Relaxed structures from a DFT study of the aqueous cleavage of the Si-O bond of Si(OCH3)2(CH2OC(O)(C(CH3)(=CH2)))-OCH3 by acid hydrolysis with H3O⁺; 3 further explicit waters

They can include metastable forms and fragments. Learned potentials proposed many of the starting structures.

The reactants' complex (8 C, 25 H, 9 O and 1 Si atoms, charge +1, singlet), relaxed in B3LYP-D4 in a continuum of water:
43
pbc="F F F"
C -1.467 0.29 -3.642
C -0.343 -0.287 -3.185
C 0.199 -1.592 -3.703
C 0.399 0.402 -2.091
O 0.068 1.452 -1.551
O 1.495 -0.256 -1.724
C 2.269 0.251 -0.609
Si 1.451 -0.112 1.044
O 0.401 1.033 1.57
C 0.68 2.439 1.665
O 0.493 -1.445 0.93
C 1.006 -2.786 0.807
O 2.693 -0.312 2.079
C 2.606 -0.444 3.504
O -2.307 2.487 -0.708
O -1.96 -1.518 -0.339
O -3.192 0.494 0.635
O -1.939 0.528 2.87
H -2.052 -0.182 -4.436
H -1.827 1.239 -3.24
H 0.271 -2.338 -2.896
H -0.453 -1.99 -4.493
H 1.213 -1.465 -4.114
H 3.225 -0.285 -0.668
H 2.469 1.325 -0.747
H 1.442 2.628 2.436
H -0.254 2.945 1.944
H 1.027 2.83 0.698
H 0.149 -3.47 0.8
H 1.569 -2.899 -0.132
H 1.659 -3.026 1.659
H 2.08 -1.374 3.774
H 3.629 -0.479 3.903
H 2.074 0.414 3.943
H -2.88 2.725 -1.454
H -2.877 1.312 0.096
H -1.063 -1.453 0.066
H -1.474 2.145 -1.114
H -1.823 -1.422 -1.295
H -2.764 0.562 1.567
H -2.74 -0.326 0.199
H -2.116 1.284 3.452
H -1.034 0.681 2.503

The products' complex (8 C, 25 H, 9 O and 1 Si atoms, charge +1, singlet), relaxed in B3LYP-D4 in a continuum of water:
43
pbc="F F F"
C -3.1 -3.003 -1.953
C -2.875 -1.678 -1.946
C -3.959 -0.643 -1.831
C -1.488 -1.153 -2.046
O -1.216 0.047 -2.043
O -0.535 -2.073 -2.13
C 0.838 -1.619 -2.21
Si 1.354 -0.513 -0.78
O 0.379 -0.783 0.53
C 0.259 -2.038 1.229
O 2.899 -0.899 -0.449
C 3.774 -0.259 0.489
O 0.752 2.557 2.626
C 1.486 1.774 3.575
O 2.314 3.13 0.53
O -1.024 1.155 1.548
O 1.305 1.102 -1.077
O -2.056 2.198 -0.556
H -2.288 -3.727 -2.033
H -4.12 -3.39 -1.876
H -3.931 0.057 -2.681
H -4.946 -1.123 -1.801
H -3.833 -0.042 -0.916
H 1.434 -2.541 -2.211
H 0.997 -1.109 -3.173
H -0.428 -1.883 2.07
H 1.24 -2.357 1.609
H -0.15 -2.809 0.56
H 4.669 -0.885 0.599
H 4.07 0.735 0.121
H 3.285 -0.15 1.47
H 0.797 1.487 4.381
H 2.313 2.363 4
H 1.891 0.863 3.103
H -1.936 1.447 -1.181
H 1.363 2.819 1.882
H 3.253 2.955 0.699
H -0.502 0.383 1.157
H -0.312 1.787 1.993
H 2.029 2.412 -0.079
H 0.478 1.443 -1.454
H -3.014 2.335 -0.495
H -1.464 1.63 0.751

An intermediate (8 C, 25 H, 9 O and 1 Si atoms, charge +1, singlet), relaxed in B3LYP-D4 in a continuum of water:
43
pbc="F F F"
C 1.008 3.982 -1.233
C 0.018 3.109 -1.487
C -0.639 2.955 -2.831
C -0.429 2.222 -0.371
O -0.07 2.332 0.797
O -1.261 1.275 -0.789
C -1.699 0.258 0.141
Si -0.378 -1.075 0.457
O 0.02 -1.125 -1.435
C -0.941 -1.333 -2.485
O -0.813 -2.66 0.442
C -0.226 -3.737 -0.282
O 1.207 -0.67 0.599
C 1.99 -0.394 1.754
O -0.678 1.338 3.325
O 1.913 0.393 -2.391
O -0.782 -1.041 2.263
O 0.106 -2.991 3.753
H 1.384 4.643 -2.018
H 1.462 4.053 -0.242
H -1.726 3.123 -2.762
H -0.217 3.674 -3.547
H -0.497 1.938 -3.228
H -2.571 -0.204 -0.342
H -2.045 0.738 1.064
H -0.448 -1.857 -3.315
H -1.752 -1.955 -2.089
H -1.343 -0.37 -2.826
H -0.383 -4.659 0.296
H -0.701 -3.854 -1.268
H 0.854 -3.587 -0.424
H 1.627 0.504 2.276
H 3.023 -0.217 1.422
H 1.983 -1.242 2.456
H 0.77 -0.525 -1.749
H -0.523 1.809 2.475
H -1.541 1.649 3.638
H 2.79 0.052 -2.156
H 1.896 1.297 -2.034
H -0.434 -1.779 2.858
H -0.756 -0.157 2.756
H -0.267 -2.992 4.649
H 1.066 -2.919 3.884

An intermediate (8 C, 25 H, 9 O and 1 Si atoms, charge +1, singlet), relaxed in B3LYP-D4 in a continuum of water:
43
pbc="F F F"
C -0.846 -2.088 -3.364
C 0.343 -1.526 -3.082
C 1.305 -1.038 -4.129
C 0.786 -1.347 -1.667
O 1.854 -0.817 -1.376
O -0.07 -1.805 -0.764
C 0.21 -1.608 0.643
Si -0.219 0.147 1.239
O 0.071 1.435 0.262
C 1.187 2.316 0.208
O -1.009 0.364 2.664
C -2.197 1.105 2.922
O -1.896 0.057 0.284
C -2.875 -0.987 0.421
O 1.369 0.218 2.185
O 1.735 2.14 3.911
O 3.506 -0.342 0.807
O -2.005 0.89 -2.174
H -1.521 -2.434 -2.579
H -1.166 -2.215 -4.402
H 1.51 0.037 -4.004
H 0.898 -1.206 -5.135
H 2.272 -1.56 -4.046
H -0.431 -2.337 1.158
H 1.252 -1.881 0.845
H 2.11 1.776 -0.048
H 1.332 2.835 1.168
H 0.985 3.063 -0.572
H -3.091 0.474 2.805
H -2.285 1.972 2.25
H -2.153 1.464 3.96
H -3.872 -0.561 0.248
H -2.817 -1.382 1.442
H -2.673 -1.792 -0.299
H 2.243 0.02 1.713
H -1.89 0.416 -0.662
H 1.501 0.963 2.855
H 1.195 2.023 4.71
H 1.445 2.988 3.537
H 3.95 -1.148 1.115
H 3.025 -0.605 -0.009
H -1.534 0.246 -2.731
H -1.534 1.728 -2.31

A reactant or product on its own (8 C, 16 H, 5 O and 1 Si atoms, singlet), relaxed in B3LYP-D4 in a continuum of water:
30
pbc="F F F"
C -0.133 -3.679 -0.286
C -1.08 -2.807 0.098
C -2.177 -3.14 1.071
C -1.09 -1.411 -0.425
O -1.903 -0.567 -0.072
O -0.13 -1.142 -1.311
C -0.049 0.208 -1.829
Si 0.512 1.466 -0.539
O 1.819 2.184 -1.215
C 2.563 3.268 -0.651
O 0.864 0.747 0.888
C 1.832 -0.277 1.133
O -0.568 2.647 -0.228
C -1.723 2.644 0.611
H 0.654 -3.404 -0.99
H -0.128 -4.7 0.106
H -3.169 -2.994 0.613
H -2.133 -2.483 1.954
H -2.094 -4.184 1.404
H -1.02 0.494 -2.263
H 0.684 0.146 -2.643
H 1.932 4.166 -0.556
H 2.957 2.999 0.343
H 3.405 3.49 -1.321
H 2.469 -0.456 0.253
H 2.469 0.031 1.975
H 1.318 -1.214 1.393
H -1.532 2.096 1.546
H -1.972 3.687 0.852
H -2.575 2.182 0.091

A reactant or product on its own (7 C, 14 H, 5 O and 1 Si atoms, singlet), relaxed in B3LYP-D4 in a continuum of water:
27
pbc="F F F"
C 0.195 -2.07 -2.87
C 1.15 -1.712 -1.996
C 2.613 -1.642 -2.336
C 0.799 -1.345 -0.595
O 1.629 -0.993 0.235
O -0.499 -1.413 -0.306
C -0.909 -1.06 1.038
Si -0.406 0.679 1.56
O 0.918 0.778 2.525
O -0.126 1.623 0.251
C -0.958 1.756 -0.905
O -1.668 1.208 2.457
C -1.735 2.427 3.202
H 0.457 -2.335 -3.898
H -0.859 -2.108 -2.591
H 2.779 -1.926 -3.384
H 3.006 -0.625 -2.179
H 3.201 -2.315 -1.69
H -0.512 -1.807 1.745
H -2.002 -1.153 1.026
H 1.733 0.406 2.154
H -1.062 2.824 -1.146
H -0.492 1.238 -1.757
H -1.962 1.332 -0.739
H -0.985 2.434 4.008
H -2.738 2.502 3.645
H -1.567 3.297 2.547
